Relaxed point defects in AgSe6Y4Na3S2 (P2/m)

Each is one defect in a periodic cell, named by the atoms that it adds and removes. Nearby atoms may have rearranged, and its site needn't be the most stable one. Unless it was free, the lattice is the bulk crystal's, which may come from another functional.

Y in place of one S atom (Ag8Na24S15Se48Y33, charge -1), relaxed in r2SCAN:
128
Lattice="7.1003 -8.209 0.024 7.1003 8.209 0.024 0.0446 0 27.4504" pbc="T T T"
Ag 8.415 -4.101 0.684
Ag 1.316 0.001 0.662
Ag 8.418 0.001 0.681
Ag 8.415 4.102 0.683
Se 2.479 -2.054 1.916
Se 9.582 -2.05 1.943
Se 2.479 2.056 1.918
Se 9.582 2.053 1.942
Se 5.935 -4.103 1.965
Se 5.936 0.001 1.957
Se 13.034 0.001 1.989
Se 5.934 4.105 1.965
Y 7.166 -6.156 3.514
Y 7.168 -2.048 3.512
Y 7.169 2.051 3.512
Y 7.166 6.158 3.514
Y 3.585 -4.103 3.567
Y 3.586 0.001 3.557
Y 10.686 0.002 3.594
Y 3.585 4.107 3.568
Se 4.785 -2.044 5.149
Se 1.219 0.002 5.128
Se 4.786 2.048 5.149
Se 8.312 -4.102 5.159
Se 11.884 -2.055 5.175
Se 8.313 0.001 5.16
Se 11.884 2.059 5.176
Se 8.314 4.105 5.159
Na 5.945 -4.077 7.022
Na 2.43 -2.028 7.022
Na 13.041 0.003 7.023
Na 2.428 2.033 7.021
Na 5.951 4.085 7.024
Na 9.49 -2.049 7.055
Na 5.951 0.006 7.062
Na 9.489 2.058 7.054
Se 7.124 -6.161 8.796
Se 3.603 -4.071 8.843
Se 3.605 4.079 8.843
Se 7.125 6.169 8.798
Se 7.105 -2.02 8.912
Se 10.643 0.004 8.871
Se 7.106 2.03 8.91
Se 3.636 0.004 8.959
Y 8.323 -4.124 10.422
Y 1.174 0.005 10.41
Y 8.324 4.131 10.424
Y 11.84 -2.038 10.46
Y 11.84 2.047 10.461
Y 4.767 -2.091 10.598
Y 8.3 0.005 10.567
Y 4.768 2.098 10.597
S 5.975 -4.216 11.925
S 2.303 -2.06 11.921
S 2.305 2.067 11.922
S 5.973 4.224 11.924
S 9.515 -2.091 11.951
S 13.024 0.004 11.951
S 9.517 2.099 11.953
Na 7.47 -2.741 13.593
Na 2.882 0.002 13.591
Na 7.465 2.742 13.59
Na 7.027 -6.232 13.736
Na 3.666 -4.026 13.709
Na 10.666 0 13.734
Na 3.667 4.027 13.71
Na 7.028 6.233 13.735
Y 6.012 0.001 13.845
S 4.815 -1.944 15.442
S 4.814 1.939 15.441
S 11.847 -2.066 15.528
S 8.22 -0.003 15.451
S 11.847 2.062 15.528
S 8.36 -4.199 15.56
S 1.144 -0.002 15.555
S 8.361 4.194 15.559
Y 5.957 -4.116 16.972
Y 9.485 -2.094 16.979
Y 2.415 -2.01 16.999
Y 12.994 -0.003 17.021
Y 2.414 2.004 17
Y 9.486 2.089 16.979
Y 5.957 4.113 16.972
Y 5.909 -0.004 17.166
Se 7.102 -6.166 18.616
Se 3.578 -4.094 18.582
Se 7.144 -2.101 18.635
Se 10.619 -0.003 18.593
Se 7.143 2.096 18.632
Se 3.577 4.089 18.581
Se 7.102 6.16 18.615
Se 3.529 -0.003 18.715
Na 8.302 -4.133 20.451
Na 4.758 -2.078 20.461
Na 11.839 -2.052 20.458
Na 1.165 -0.005 20.451
Na 8.29 0 20.452
Na 11.839 2.05 20.458
Na 4.756 2.075 20.459
Na 8.3 4.128 20.453
Se 5.933 -4.111 22.331
Se 2.355 -2.057 22.311
Se 9.459 -2.055 22.326
Se 5.933 0 22.321
Se 2.355 2.054 22.31
Se 9.459 2.054 22.326
Se 5.933 4.109 22.331
Se 13.026 -0.001 22.353
Y 10.655 -4.104 23.92
Y 3.557 -0.001 23.892
Y 10.654 -0.001 23.917
Y 10.655 4.102 23.921
Y 7.077 -6.159 23.98
Y 7.077 -2.053 23.972
Y 7.077 2.052 23.972
Y 7.077 6.158 23.98
Se 8.307 -4.104 25.528
Se 4.662 -2.054 25.544
Se 1.211 -0.001 25.506
Se 8.307 0 25.524
Se 4.662 2.053 25.544
Se 8.307 4.103 25.528
Se 11.758 -2.051 25.571
Se 11.759 2.05 25.571
Ag 5.825 -4.106 26.803
Ag 5.826 0 26.798
Ag 12.929 -0.001 26.827
Ag 5.825 4.106 26.803

Y in place of one S atom (Ag8Na24S15Se48Y33, charge +2, atomic moments summing to 0.7 μB), loosely relaxed in r2SCAN:
128
Lattice="7.1003 -8.209 0.024 7.1003 8.209 0.024 0.0446 0 27.4504" pbc="T T T"
Ag 8.417 -4.108 0.69
Ag 1.317 -0.006 0.667
Ag 8.417 -0.007 0.692
Ag 8.415 4.097 0.693
Se 5.934 -4.111 1.948
Se 2.486 -2.059 1.903
Se 9.587 -2.059 1.929
Se 5.935 -0.008 1.948
Se 2.487 2.046 1.898
Se 9.586 2.045 1.929
Se 5.933 4.094 1.949
Se 13.034 -0.011 1.972
Y 7.169 -6.166 3.474
Y 3.587 -4.112 3.536
Y 7.169 -2.06 3.478
Y 3.588 -0.006 3.532
Y 7.168 2.044 3.48
Y 3.589 4.094 3.536
Y 7.168 6.146 3.479
Y 10.687 -0.008 3.562
Se 8.313 -4.117 5.136
Se 4.787 -2.059 5.139
Se 1.214 -0.009 5.111
Se 8.309 -0.01 5.137
Se 4.785 2.04 5.14
Se 8.311 4.097 5.138
Se 11.886 -2.063 5.164
Se 11.893 2.045 5.16
Na 5.96 -4.122 6.909
Na 2.402 -2.055 6.894
Na 9.491 -2.078 6.91
Na 5.937 -0.013 6.911
Na 13.064 -0.004 6.934
Na 2.39 2.027 6.909
Na 9.503 2.041 6.895
Na 5.938 4.079 6.906
Se 7.125 -2.068 8.835
Se 10.663 -0.016 8.818
Se 7.122 2.03 8.83
Se 10.676 4.081 8.821
Se 7.132 6.139 8.833
Se 7.174 -6.187 8.931
Se 3.536 0.02 8.908
Se 3.542 4.038 8.882
Y 4.749 -2.082 10.388
Y 11.847 -2.067 10.384
Y 8.311 -0.007 10.44
Y 4.83 2.033 10.436
Y 11.826 2.029 10.417
Y 8.318 4.071 10.43
Y 8.261 -4.053 10.456
Y 1.159 -0.096 10.469
S 5.901 -4.112 11.926
S 2.38 -2.132 11.904
S 9.475 -2.038 11.927
S 12.967 -0.063 11.94
S 5.944 -0.026 11.924
S 9.48 2.033 11.927
S 5.955 4.096 11.904
Na 6.392 -6.219 13.596
Na 11.118 -3.337 13.607
Na 3.899 -0.685 13.586
Na 7.173 -2.072 13.717
Na 10.566 0.07 13.743
Na 7.152 2.063 13.703
Na 10.586 4.036 13.743
Na 7.209 6.208 13.727
Y 2.466 2.151 13.988
S 1.278 0.13 15.441
S 8.371 -4.156 15.476
S 8.298 0.001 15.531
S 4.706 2.082 15.452
S 8.297 4.14 15.529
S 4.806 -2.125 15.571
S 11.915 -1.926 15.618
S 11.789 2.072 15.612
Y 2.409 -2.049 16.996
Y 9.522 -2 17.041
Y 5.958 -0.03 17.008
Y 9.43 2.073 17.033
Y 5.958 4.173 17.015
Y 5.918 -4.126 17.055
Y 13.044 0.073 17.082
Y 2.397 2.045 17.232
Se 7.137 -2.059 18.597
Se 3.615 -0.048 18.646
Se 10.659 0.036 18.642
Se 7.061 2.07 18.591
Se 10.649 4.118 18.635
Se 7.142 6.202 18.599
Se 7.085 -6.125 18.704
Se 10.706 -4.033 18.662
Na 8.306 -4.076 20.593
Na 4.752 -2.066 20.576
Na 11.857 -2.022 20.6
Na 1.193 -0.008 20.565
Na 8.286 0.009 20.568
Na 4.752 2.07 20.575
Na 11.824 2.065 20.608
Na 8.286 4.11 20.568
Se 2.353 -2.05 22.325
Se 5.931 0.006 22.346
Se 2.356 2.059 22.32
Se 9.45 2.059 22.349
Se 5.931 4.116 22.346
Se 5.929 -4.097 22.354
Se 9.456 -2.037 22.351
Se 13.029 0.009 22.378
Y 10.654 -4.095 23.948
Y 3.555 0.005 23.923
Y 7.077 -6.148 24.01
Y 7.075 -2.042 24.01
Y 10.652 0.009 23.956
Y 7.072 2.06 24.006
Y 10.651 4.111 23.955
Y 7.075 6.163 24.011
Se 8.31 -4.095 25.537
Se 1.211 0.007 25.513
Se 8.305 0.011 25.539
Se 8.305 4.109 25.54
Se 4.656 -2.044 25.559
Se 11.756 -2.046 25.583
Se 4.653 2.059 25.554
Se 11.759 2.059 25.585
Ag 5.827 -4.094 26.796
Ag 5.824 0.01 26.797
Ag 12.929 0.004 26.819
Ag 5.823 4.109 26.797

Y in place of one S atom (Ag8Na24S15Se48Y33, charge +4, atomic moments summing to 0.4 μB), loosely relaxed in r2SCAN:
128
Lattice="7.1003 -8.209 0.024 7.1003 8.209 0.024 0.0446 0 27.4504" pbc="T T T"
Ag 8.426 -4.125 0.695
Ag 1.329 -0.02 0.672
Ag 8.43 -0.019 0.69
Ag 8.428 4.086 0.695
Se 5.951 -4.129 1.928
Se 2.514 -2.072 1.874
Se 9.611 -2.072 1.896
Se 5.954 -0.022 1.929
Se 2.513 2.032 1.873
Se 9.611 2.033 1.899
Se 5.953 4.082 1.927
Se 13.055 -0.023 1.954
Y 7.192 -6.177 3.436
Y 7.188 -2.078 3.435
Y 7.188 2.032 3.436
Y 7.192 6.132 3.435
Y 3.612 -4.126 3.498
Y 3.612 -0.022 3.496
Y 10.708 -0.021 3.516
Y 3.611 4.083 3.493
Se 8.338 -4.125 5.117
Se 4.811 -2.075 5.125
Se 11.909 -2.071 5.139
Se 1.24 -0.022 5.09
Se 8.328 -0.025 5.113
Se 4.809 2.03 5.122
Se 11.909 2.025 5.14
Se 8.336 4.08 5.117
Na 5.989 -4.139 6.803
Na 2.417 -2.071 6.782
Na 9.513 -2.065 6.793
Na 5.968 -0.02 6.826
Na 13.101 -0.029 6.822
Na 2.418 2.032 6.783
Na 9.502 2.011 6.787
Na 5.978 4.087 6.798
Se 7.178 -6.18 8.816
Se 10.689 -4.067 8.804
Se 10.782 -0.04 8.793
Se 10.69 3.996 8.792
Se 7.165 6.11 8.813
Se 7.125 -2.022 8.903
Se 3.668 -0.037 8.884
Se 7.121 1.945 8.895
Y 4.686 -2.242 10.298
Y 1.232 -0.038 10.339
Y 8.534 -0.036 10.324
Y 4.689 2.163 10.302
Y 8.312 -4.115 10.376
Y 11.946 -2.057 10.443
Y 11.947 1.985 10.431
Y 8.308 4.04 10.356
S 5.949 -4.128 11.896
S 2.408 -2.136 11.87
S 9.544 -2.069 11.903
S 13.102 -0.03 11.947
S 2.427 2.041 11.889
S 9.549 2.006 11.89
S 5.951 4.044 11.909
Na 7.544 -2.72 13.595
Na 2.677 -0.073 13.583
Na 7.646 2.763 13.613
Na 7.032 -6.202 13.727
Na 3.673 -4.084 13.663
Na 10.716 -0.006 13.68
Na 3.64 4.065 13.672
Na 6.991 6.181 13.74
Y 5.889 0.07 14.091
S 4.826 -1.836 15.42
S 8.084 0.046 15.398
S 11.8 -2.053 15.528
S 4.82 1.931 15.472
S 11.804 2.101 15.524
S 8.327 -4.186 15.583
S 1.086 0.026 15.606
S 8.33 4.251 15.599
Y 5.942 -4.146 17.031
Y 9.5 -2.12 17.041
Y 9.504 2.177 17.046
Y 5.937 4.201 17.044
Y 2.293 -1.975 17.095
Y 12.919 0.026 17.061
Y 2.295 2.038 17.087
Y 5.935 0.035 17.436
Se 7.047 -6.147 18.638
Se 3.578 -4.026 18.572
Se 7.13 -2.106 18.632
Se 10.532 0.027 18.566
Se 7.136 2.164 18.645
Se 3.567 4.089 18.579
Se 7.049 6.209 18.645
Se 3.503 0.031 18.697
Na 8.278 -4.102 20.672
Na 4.725 -2.062 20.69
Na 11.806 -2.022 20.675
Na 1.144 0.031 20.666
Na 8.308 0.032 20.679
Na 4.722 2.116 20.692
Na 11.811 2.073 20.67
Na 8.278 4.166 20.67
Se 2.337 -2.024 22.338
Se 5.913 0.026 22.343
Se 2.336 2.078 22.339
Se 5.909 -4.09 22.361
Se 9.437 -2.031 22.353
Se 13 0.026 22.383
Se 9.439 2.086 22.352
Se 5.91 4.142 22.361
Y 7.051 -6.134 24.048
Y 10.636 -4.077 23.99
Y 7.053 -2.029 24.035
Y 3.539 0.027 23.958
Y 10.634 0.027 23.986
Y 7.054 2.08 24.034
Y 10.636 4.13 23.99
Y 7.051 6.186 24.048
Se 8.289 -4.077 25.549
Se 1.195 0.026 25.526
Se 8.288 0.026 25.543
Se 8.29 4.129 25.549
Se 4.635 -2.023 25.579
Se 11.729 -2.024 25.61
Se 4.635 2.078 25.578
Se 11.729 2.077 25.611
Ag 5.818 -4.073 26.786
Ag 5.82 0.032 26.787
Ag 12.922 0.03 26.811
Ag 5.818 4.135 26.785

Y in place of one Se atom (Ag8Na24S16Se47Y33, charge +1), loosely relaxed in r2SCAN:
128
Lattice="7.1003 -8.209 0.024 7.1003 8.209 0.024 0.0446 0 27.4504" pbc="T T T"
Ag 0.742 -0.138 0.552
Ag 8.488 -4.116 0.738
Ag 8.471 4.056 0.739
Se 2.503 -1.927 1.875
Se 2.489 1.878 1.892
Se 5.937 -4.085 1.983
Se 9.404 -2.014 2.035
Ag 5.944 -0.078 1.973
Se 9.441 1.967 2.004
Se 5.921 4.077 1.961
Se 12.892 -0.013 2.085
Y 7.106 6.139 3.548
Y 7.105 -6.179 3.555
Y 10.646 -4.07 3.555
Y 7.114 2.036 3.622
Y 10.647 4.02 3.553
Y 7.12 -2.107 3.724
Y 10.536 -0.027 3.672
Y 3.624 -0.036 3.873
Se 8.31 -4.188 5.205
Se 11.862 -2.08 5.194
Se 1.143 -0.026 5.183
Se 11.859 2.032 5.194
Se 4.732 2.124 5.235
Se 8.288 4.112 5.162
Se 4.704 -2.186 5.271
Se 8.251 -0.009 5.298
Na 5.943 -4.157 7.121
Na 2.372 -2.102 7.117
Na 9.513 -2.066 7.119
Na 5.945 -0.022 7.132
Na 13.031 -0.025 7.118
Na 2.401 2.055 7.119
Na 9.503 2.053 7.115
Na 5.951 4.111 7.102
Se 7.144 -6.173 8.925
Se 3.594 -4.124 8.921
Se 7.147 -2.072 8.924
Se 3.588 -0.014 8.901
Se 10.696 -0.01 8.931
Se 7.146 2.047 8.923
Se 3.598 4.1 8.917
Se 7.14 6.145 8.926
Y 4.777 -2.061 10.537
Y 1.228 -0.012 10.529
Y 8.327 -0.012 10.544
Y 4.777 2.039 10.538
Y 8.329 -4.116 10.553
Y 11.874 -2.056 10.569
Y 11.876 2.033 10.57
Y 8.327 4.092 10.556
S 5.957 -4.115 11.986
S 2.407 -2.063 11.977
S 9.503 -2.06 12
S 5.961 -0.01 11.984
S 13.063 -0.011 12.019
S 2.406 2.042 11.977
S 9.502 2.038 12.002
S 5.955 4.095 11.987
Na 3.61 -4.109 13.739
Na 3.611 -0.003 13.738
Na 3.61 4.103 13.739
Na 7.159 -6.157 13.757
Na 7.159 -2.054 13.753
Na 10.709 -0.004 13.766
Na 7.157 2.049 13.754
Na 7.159 6.152 13.758
S 8.371 -4.097 15.521
S 4.812 -2.045 15.506
S 11.913 -2.046 15.533
S 1.266 0.007 15.494
S 8.367 0.006 15.518
S 4.811 2.059 15.508
S 11.913 2.058 15.533
S 8.371 4.11 15.521
Y 5.997 -4.095 16.949
Y 2.442 -2.042 16.945
Y 2.442 2.058 16.946
Y 5.997 4.111 16.95
Y 9.544 -2.04 16.973
Y 5.997 0.007 16.954
Y 13.098 0.007 16.98
Y 9.544 2.056 16.971
Se 7.172 -6.141 18.583
Se 3.629 -4.096 18.568
Se 7.174 -2.046 18.585
Se 3.629 0.009 18.577
Se 10.734 0.01 18.602
Se 7.175 2.063 18.582
Se 3.63 4.114 18.569
Se 7.174 6.16 18.586
Na 8.365 -4.081 20.399
Na 4.83 -2.054 20.382
Na 11.942 -2.046 20.427
Na 1.263 0.021 20.351
Na 8.377 0.018 20.394
Na 4.843 2.084 20.383
Na 11.946 2.081 20.424
Na 8.364 4.102 20.395
Se 2.453 -2.061 22.226
Se 2.454 2.101 22.223
Se 9.582 -2.037 22.273
Se 6.07 0.018 22.277
Se 13.217 0.024 22.345
Se 9.593 2.089 22.269
Se 6.044 4.098 22.344
Se 6.045 -4.049 22.351
Y 3.655 0.02 23.685
Y 10.818 0.027 23.814
Y 7.22 -6.091 23.945
Y 3.647 -4.081 23.874
Y 7.274 2.036 23.941
Y 3.64 4.136 23.859
Y 7.22 6.141 23.944
Y 7.268 -1.992 23.965
Se 8.606 0.024 25.418
Se 11.925 -2.058 25.51
Se 4.77 -1.944 25.495
Se 1.409 0.025 25.5
Se 4.752 2.002 25.466
Se 11.927 2.108 25.517
Se 8.427 4.114 25.55
Se 8.432 -4.073 25.552
Ag 5.938 -4.019 26.796
Ag 5.934 4.065 26.776
Ag 12.263 0.028 27.035
Ag 6.646 0.253 26.966
Y 3.772 0.026 27.41

Y in place of one Se atom (Ag8Na24S16Se47Y33, charge +3), loosely relaxed in r2SCAN:
128
Lattice="7.1003 -8.209 0.024 7.1003 8.209 0.024 0.0446 0 27.4504" pbc="T T T"
Ag 8.277 -4.171 0.642
Ag 1.174 0.044 0.618
Ag 8.213 -0.045 0.639
Ag 8.213 4.144 0.638
Se 5.743 -4.137 1.9
Se 9.397 -2.074 1.907
Se 2.299 -2.044 1.89
Se 5.712 -0.007 1.92
Se 12.844 0.016 1.923
Se 9.352 2.048 1.86
Se 5.714 4.095 1.919
Se 2.347 2.042 1.957
Y 6.986 -6.165 3.42
Y 6.971 -2.069 3.372
Y 6.968 2.043 3.358
Y 6.968 6.159 3.372
Y 10.504 -4.077 3.539
Y 3.406 -0.041 3.523
Y 10.48 0.028 3.468
Y 10.481 4.062 3.473
Se 8.141 -4.072 5.12
Se 4.584 -2.149 5.051
Se 11.679 -1.972 5.071
Se 1.039 -0.05 5.101
Se 11.709 2.046 5.099
Se 8.024 0.062 5.16
Se 8.015 4.024 5.166
Na 1.964 2.047 6.764
Na 5.887 -4.319 6.938
Na 2.427 -2.081 6.928
Na 9.517 -2.036 6.946
Na 6.159 -1.062 6.925
Na 6.172 5.191 6.921
Na 12.988 0.22 6.97
Na 9.523 2.047 6.956
Y 5.307 2.066 7.057
Se 3.959 0.145 8.637
Se 3.958 3.977 8.64
Se 7.284 -6.152 8.924
Se 3.751 -4.07 8.869
Se 10.851 -0.03 8.894
Se 7.369 2.054 8.902
Se 7.42 -2.158 8.979
Se 7.424 6.272 8.983
Y 5.006 -2.084 10.522
Y 12.106 -2.014 10.548
Y 12.007 2.056 10.546
Y 8.484 -4.16 10.581
Y 8.551 -0.056 10.582
Y 1.385 0.067 10.559
Y 8.551 4.166 10.582
Y 5.031 2.058 10.693
S 6.134 -4.113 11.949
S 9.74 -2.115 11.925
S 2.64 -1.981 11.899
S 2.638 2.058 11.935
S 6.148 -0.027 11.952
S 13.235 0.017 11.973
S 9.658 2.055 11.959
S 6.15 4.139 11.954
Na 7.182 -6.155 13.905
Na 3.677 -4.106 13.874
Na 7.206 -2.075 13.896
Na 3.666 -0.026 13.888
Na 10.777 0.003 13.899
Na 7.251 2.053 13.898
Na 3.663 4.135 13.889
Na 7.207 6.182 13.897
S 8.366 -4.107 15.522
S 4.817 -2.056 15.515
S 11.917 -2.047 15.539
S 1.266 0.005 15.498
S 8.371 -0.007 15.517
S 4.819 2.053 15.498
S 11.913 2.053 15.54
S 8.372 4.112 15.517
Y 5.984 -4.105 17.014
Y 2.433 -2.052 16.998
Y 9.533 -2.051 17.023
Y 5.986 0 17.003
Y 13.084 0.002 17.037
Y 2.436 2.053 16.994
Y 9.533 2.052 17.02
Y 5.986 4.105 17.002
Se 7.155 -6.157 18.607
Se 3.601 -4.105 18.595
Se 7.151 -2.051 18.605
Se 3.606 0 18.591
Se 10.702 0.001 18.62
Se 7.15 2.053 18.6
Se 3.606 4.104 18.591
Se 7.152 6.156 18.605
Na 8.271 -4.106 20.486
Na 4.72 -2.055 20.481
Na 11.821 -2.053 20.504
Na 1.171 -0.003 20.462
Na 8.268 -0.001 20.486
Na 4.72 2.05 20.477
Na 11.821 2.051 20.508
Na 8.268 4.101 20.486
Se 5.857 -4.107 22.327
Se 2.275 -2.057 22.303
Se 9.375 -2.053 22.328
Se 5.857 -0.004 22.324
Se 2.277 2.049 22.301
Se 9.374 2.049 22.33
Se 5.856 4.102 22.324
Se 12.957 -0.002 22.351
Y 10.573 -4.105 23.891
Y 3.474 -0.005 23.867
Y 10.572 -0.002 23.9
Y 10.573 4.101 23.9
Y 6.988 -6.159 23.961
Y 6.986 -2.057 23.963
Y 6.983 2.049 23.961
Y 6.986 6.156 23.962
Se 8.231 -4.109 25.517
Se 4.555 -2.057 25.538
Se 1.131 -0.002 25.493
Se 8.217 -0.003 25.517
Se 4.55 2.049 25.534
Se 8.217 4.102 25.516
Se 11.656 -2.054 25.562
Se 11.66 2.05 25.56
Ag 5.749 -4.106 26.707
Ag 5.717 0 26.712
Ag 12.85 -0.004 26.728
Ag 5.717 4.098 26.711

Y in place of one Se atom (Ag8Na24S16Se47Y33, charge +5), loosely relaxed in r2SCAN:
128
Lattice="7.1003 -8.209 0.024 7.1003 8.209 0.024 0.0446 0 27.4504" pbc="T T T"
Ag 9.073 0.023 0.52
Ag 8.578 -4.214 0.699
Ag 8.547 4.242 0.701
Se 13.167 0.025 1.949
Se 2.615 1.887 1.938
Se 6.079 -4.045 1.993
Se 9.572 -2.089 1.96
Se 2.64 -1.914 1.96
Se 9.583 2.106 1.967
Se 6.074 4.045 1.965
Y 7.171 6.182 3.541
Y 7.159 -6.191 3.608
Y 3.74 -4.099 3.596
Y 10.758 0.017 3.595
Y 3.752 4.099 3.565
Y 7.361 2.244 3.748
Y 7.373 -2.237 3.772
Y 3.47 -0.01 3.954
Se 11.953 -2.043 5.139
Se 8.347 0.008 5.1
Se 4.906 2.033 5.129
Se 8.488 -4.228 5.198
Se 4.916 -2.039 5.15
Se 11.939 2.054 5.186
Se 8.465 4.236 5.188
Se 1.148 -0.014 5.258
Na 6.004 -4.14 7.279
Na 2.451 -2.074 7.307
Na 9.584 -2.052 7.276
Na 6.034 -0.002 7.27
Na 13.069 -0.005 7.302
Na 2.445 2.049 7.306
Na 9.579 2.051 7.275
Na 5.995 4.133 7.265
Se 7.175 -6.169 8.942
Se 3.631 -4.117 8.922
Se 7.186 -2.066 8.919
Se 3.637 -0.007 8.911
Se 10.727 -0.006 8.946
Se 7.185 2.056 8.918
Se 3.631 4.102 8.917
Se 7.172 6.154 8.939
Y 8.356 -4.113 10.601
Y 4.811 -2.062 10.583
Y 11.905 -2.06 10.62
Y 1.258 -0.009 10.579
Y 8.356 -0.008 10.592
Y 4.81 2.047 10.581
Y 11.906 2.045 10.622
Y 8.356 4.1 10.601
S 5.983 -4.11 12.005
S 2.437 -2.06 11.989
S 9.528 -2.059 12.015
S 5.983 -0.007 11.994
S 13.082 -0.009 12.032
S 2.437 2.043 11.988
S 9.526 2.043 12.016
S 5.982 4.093 12.003
Na 7.16 -6.165 13.783
Na 3.605 -4.111 13.77
Na 7.155 -2.059 13.78
Na 3.606 -0.007 13.769
Na 10.704 -0.008 13.796
Na 7.155 2.045 13.782
Na 3.605 4.096 13.769
Na 7.159 6.148 13.783
S 8.331 -4.12 15.541
S 4.78 -2.065 15.526
S 1.228 -0.014 15.521
S 8.328 -0.016 15.538
S 4.777 2.036 15.526
S 8.331 4.09 15.542
S 11.883 -2.068 15.552
S 11.882 2.037 15.551
Y 2.409 -2.066 16.942
Y 2.407 2.036 16.946
Y 5.954 -4.118 16.95
Y 9.508 -2.066 16.964
Y 5.952 -0.014 16.951
Y 13.052 -0.015 16.98
Y 9.507 2.033 16.963
Y 5.952 4.084 16.95
Se 7.129 -6.168 18.616
Se 7.13 -2.065 18.609
Se 3.586 -0.017 18.61
Se 10.682 -0.018 18.632
Se 7.133 2.033 18.611
Se 3.58 4.089 18.602
Se 10.681 4.086 18.624
Se 7.132 6.13 18.611
Na 1.201 -0.03 20.24
Na 8.294 -4.103 20.283
Na 4.76 -2.087 20.27
Na 11.86 -2.088 20.298
Na 8.306 -0.027 20.285
Na 4.767 2.039 20.269
Na 11.849 2.038 20.301
Na 8.307 4.065 20.282
Se 2.347 -2.115 22.333
Se 13.083 -0.043 22.324
Se 2.354 2.072 22.295
Se 5.882 -4.065 22.391
Se 9.439 -2.095 22.36
Se 5.964 -0.023 22.383
Se 9.46 2.031 22.368
Se 5.889 4.009 22.399
Y 3.526 -0.01 23.673
Y 7.052 -6.142 23.832
Y 10.74 -0.045 23.812
Y 10.615 -4.108 23.918
Y 7.115 -2.077 23.936
Y 7.135 2.028 23.942
Y 10.611 4.05 23.928
Y 7.043 6.061 23.894
Se 1.112 -0.023 25.504
Se 8.455 -0.042 25.519
Se 8.266 -4.15 25.564
Se 11.78 -2.114 25.553
Se 11.813 2.027 25.579
Se 8.294 4.072 25.568
Se 4.536 -1.962 25.748
Se 4.518 1.921 25.761
Ag 6.137 0.002 26.433
Ag 5.775 -4.092 26.834
Ag 5.846 4.087 26.795
Ag 11.913 -0.112 27.17
Y 3.052 -0.039 27.342
Ag 7.138 -6.586 27.389

Y in place of one Se atom (Ag8Na24S16Se47Y33, charge -1), loosely relaxed in r2SCAN:
128
Lattice="7.1003 -8.209 0.024 7.1003 8.209 0.024 0.0446 0 27.4504" pbc="T T T"
Ag 0.752 0.032 0.575
Ag 8.465 -4.04 0.743
Ag 8.466 4.052 0.743
Se 2.48 -1.94 1.862
Se 2.49 1.952 1.862
Se 5.924 -4.05 1.981
Se 9.45 -1.969 2.044
Ag 5.926 0.023 1.97
Se 5.927 4.048 1.988
Se 12.89 0.003 2.089
Se 9.439 1.98 2.055
Y 7.137 -6.144 3.529
Y 7.138 6.156 3.53
Y 10.649 -4.056 3.563
Y 10.65 4.068 3.56
Y 7.112 -2.006 3.662
Y 3.642 0.01 3.747
Y 10.566 0.006 3.701
Y 7.115 2.028 3.697
Se 8.293 -4.128 5.193
Se 11.884 -2.059 5.206
Se 1.165 0.008 5.166
Se 11.884 2.07 5.207
Se 8.301 4.151 5.206
Se 4.718 -2.134 5.251
Se 4.71 2.151 5.265
Se 8.311 0.001 5.363
Na 2.372 -2.043 7.044
Na 2.368 2.066 7.042
Na 5.946 -4.128 7.058
Na 9.524 -2.07 7.078
Na 5.904 0.002 7.055
Na 13.058 0.003 7.063
Na 9.526 2.072 7.08
Na 5.944 4.136 7.06
Se 7.147 -6.157 8.934
Se 3.601 -4.104 8.924
Se 7.147 -2.055 8.929
Se 3.589 0.004 8.915
Se 10.708 0.001 8.943
Se 7.148 2.06 8.928
Se 3.6 4.109 8.926
Se 7.146 6.161 8.934
Y 8.331 -4.101 10.548
Y 4.778 -2.048 10.536
Y 1.231 0.002 10.526
Y 8.331 0.003 10.538
Y 4.779 2.052 10.534
Y 8.331 4.106 10.548
Y 11.878 -2.047 10.568
Y 11.879 2.051 10.567
S 5.96 -4.1 11.995
S 2.408 -2.05 11.985
S 9.504 -2.048 12.011
S 5.963 0.003 11.99
S 13.065 0.002 12.024
S 2.409 2.054 11.985
S 9.505 2.053 12.01
S 5.96 4.104 11.994
Na 3.612 -4.106 13.74
Na 3.613 0 13.74
Na 3.612 4.106 13.74
Na 7.161 -6.155 13.76
Na 7.161 -2.05 13.755
Na 10.712 0.001 13.766
Na 7.162 2.051 13.756
Na 7.162 6.155 13.76
S 8.375 -4.105 15.512
S 4.816 -2.054 15.497
S 11.915 -2.054 15.521
S 1.27 -0.003 15.49
S 8.373 -0.002 15.512
S 4.815 2.049 15.497
S 11.915 2.05 15.522
S 8.375 4.101 15.512
Y 6.003 -4.105 16.96
Y 2.444 -2.056 16.951
Y 9.545 -2.052 16.979
Y 6.003 -0.003 16.962
Y 13.098 -0.002 16.99
Y 9.544 2.047 16.979
Y 2.444 2.051 16.95
Y 6.002 4.101 16.958
Se 7.177 -6.155 18.582
Se 3.634 -4.108 18.569
Se 7.175 -2.055 18.583
Se 3.633 -0.002 18.57
Se 10.734 -0.002 18.601
Se 7.174 2.05 18.582
Se 3.633 4.102 18.569
Se 7.175 6.149 18.582
Na 4.825 -2.057 20.445
Na 1.294 -0.011 20.408
Na 8.369 -0.002 20.448
Na 4.824 2.051 20.443
Na 8.366 4.084 20.443
Na 8.363 -4.097 20.451
Na 11.949 -2.079 20.475
Na 11.959 2.057 20.468
Se 2.452 -2.091 22.223
Se 2.454 2.08 22.225
Se 6.041 -4.084 22.33
Se 9.581 -2.066 22.266
Se 6.054 -0.004 22.269
Se 13.201 -0.007 22.307
Se 9.579 2.051 22.265
Se 6.04 4.07 22.333
Y 3.625 -0.006 23.769
Y 10.82 -0.007 23.823
Y 7.218 -6.141 23.941
Y 3.64 -4.115 23.858
Y 3.642 4.101 23.865
Y 7.218 6.128 23.941
Y 7.24 -2.012 23.956
Y 7.24 2 23.962
Se 8.6 -0.005 25.421
Se 8.427 -4.101 25.545
Se 11.904 -2.086 25.506
Se 4.756 -2.01 25.476
Se 1.327 -0.007 25.486
Se 4.762 1.994 25.484
Se 11.904 2.075 25.505
Se 8.428 4.091 25.545
Ag 5.932 -4.057 26.793
Ag 5.932 4.05 26.797
Ag 6.61 -0.074 26.94
Ag 12.268 -0.005 27.036
Y 3.733 -0.007 27.341
